Relaxed structures: Fm-3m Rh(110) on Pm-3n Nb3Te(110)

4 cells of Rh(110) on 1 of Nb3Te(110), with [1-10] along [001]; the film is strained by −2.1% and −2.1% in the plane and +1.7% along its normal. The learned potential PET-MAD placed the film on the substrate, for up to three pairs of terminations. DFT then relaxed up to 6 Å on each side of the interface, with the rest of the substrate held and the rest of the film rigid, and the same atoms of each slab alone.

The interface (Nb24Rh36Te8), relaxed in r2SCAN+rVV10:
68
Lattice="5.2535 0 0 0 7.4296 0 0 0 40.32" pbc="T T F"
Te 0.001 0.013 7.111
Te 2.622 3.704 7.116
Nb 5.249 4.557 8.086
Nb 2.63 6.591 8.087
Nb 1.315 1.859 9.031
Nb 3.943 1.857 9.029
Nb 2.628 4.691 9.869
Nb 5.253 6.457 9.866
Te 2.627 0.001 10.833
Te 0.001 3.717 10.832
Nb 0 0.93 11.732
Nb 2.627 2.784 11.731
Nb 1.313 5.572 12.671
Nb 3.94 5.572 12.671
Nb 2.627 0.929 13.6
Nb 0 2.786 13.6
Te 0 0 14.529
Te 2.627 3.715 14.529
Nb 0 4.644 15.457
Nb 2.627 6.501 15.457
Nb 1.308 1.863 16.362
Nb 3.935 1.861 16.362
Nb 2.618 4.641 17.33
Nb 5.245 6.514 17.324
Te 5.242 3.75 18.281
Te 2.615 7.412 18.269
Nb 5.24 1.045 19.12
Nb 2.614 2.691 19.131
Nb 1.293 5.58 20.116
Nb 3.919 5.579 20.116
Nb 2.601 0.765 21.35
Rh 5.226 0.363 21.535
Nb 5.225 2.967 21.474
Rh 2.597 3.398 21.556
Rh 5.223 5.466 22.485
Rh 2.597 5.772 22.48
Rh 1.277 0.174 23.769
Rh 3.913 0.176 23.768
Rh 1.29 3.663 23.788
Rh 3.9 3.664 23.789
Rh 5.219 5.614 25.143
Rh 2.592 5.665 25.142
Rh 2.593 1.908 25.202
Rh 5.22 1.92 25.201
Rh 1.275 0.038 26.524
Rh 3.909 0.038 26.525
Rh 1.281 3.803 26.522
Rh 3.903 3.803 26.522
Rh 2.592 1.92 27.905
Rh 5.219 1.92 27.905
Rh 2.592 5.634 27.905
Rh 5.219 5.634 27.905
Rh 1.279 0.062 29.216
Rh 3.906 0.062 29.216
Rh 1.279 3.777 29.216
Rh 3.906 3.777 29.216
Rh 2.592 1.92 30.6
Rh 5.219 1.92 30.6
Rh 2.592 5.635 30.6
Rh 5.219 5.635 30.6
Rh 1.28 0.062 31.976
Rh 3.906 0.062 31.976
Rh 1.28 3.777 31.976
Rh 3.906 3.777 31.976
Rh 2.597 1.917 33.219
Rh 5.223 1.917 33.219
Rh 2.597 5.632 33.219
Rh 5.223 5.632 33.219

The strained slab of Fm-3m Rh(110) alone (Rh36), relaxed in r2SCAN+rVV10:
36
Lattice="5.2535 0 0 0 7.4296 0 0 0 24" pbc="T T F"
Rh 2.497 2.099 6.672
Rh 5.124 2.099 6.672
Rh 2.497 5.814 6.672
Rh 5.124 5.814 6.672
Rh 1.184 0.242 7.929
Rh 3.811 0.242 7.93
Rh 1.184 3.957 7.929
Rh 3.811 3.957 7.93
Rh 2.497 2.1 9.297
Rh 5.124 2.1 9.297
Rh 2.497 5.814 9.297
Rh 5.124 5.814 9.297
Rh 1.183 0.242 10.668
Rh 3.81 0.242 10.668
Rh 1.183 3.957 10.668
Rh 3.81 3.957 10.668
Rh 2.497 2.1 12.012
Rh 5.123 2.1 12.012
Rh 2.497 5.814 12.012
Rh 5.123 5.814 12.012
Rh 1.184 0.242 13.324
Rh 3.811 0.242 13.324
Rh 1.184 3.957 13.324
Rh 3.811 3.957 13.324
Rh 2.497 2.1 14.708
Rh 5.124 2.1 14.708
Rh 2.497 5.815 14.708
Rh 5.124 5.815 14.708
Rh 1.184 0.242 16.084
Rh 3.811 0.242 16.084
Rh 1.184 3.957 16.084
Rh 3.811 3.957 16.084
Rh 2.502 2.098 17.327
Rh 5.128 2.098 17.327
Rh 2.502 5.812 17.327
Rh 5.128 5.812 17.327
